Relaxed structures: Mg3Y3CuSi2

In Mg3Y3CuSi2, every Cu atom was replaced by Zn, Ag or Au. Each began in the structure of Mg3Y3CuSi2, and the atoms and the lattice relaxed within its symmetry.

Mg3Y3AgSi2 (P-62m), relaxed in PBEsol:
{"group": "P-62m", "cell": {"a": 7.192, "c": 4.274}, "sites": [["Ag", "1a", 0, 0, 0], ["Mg", "3g", 0, 0.7529, 0.5], ["Si", "2d", "1/3", "2/3", 0.5], ["Y", "3f", 0, 0.4233, 0]]}
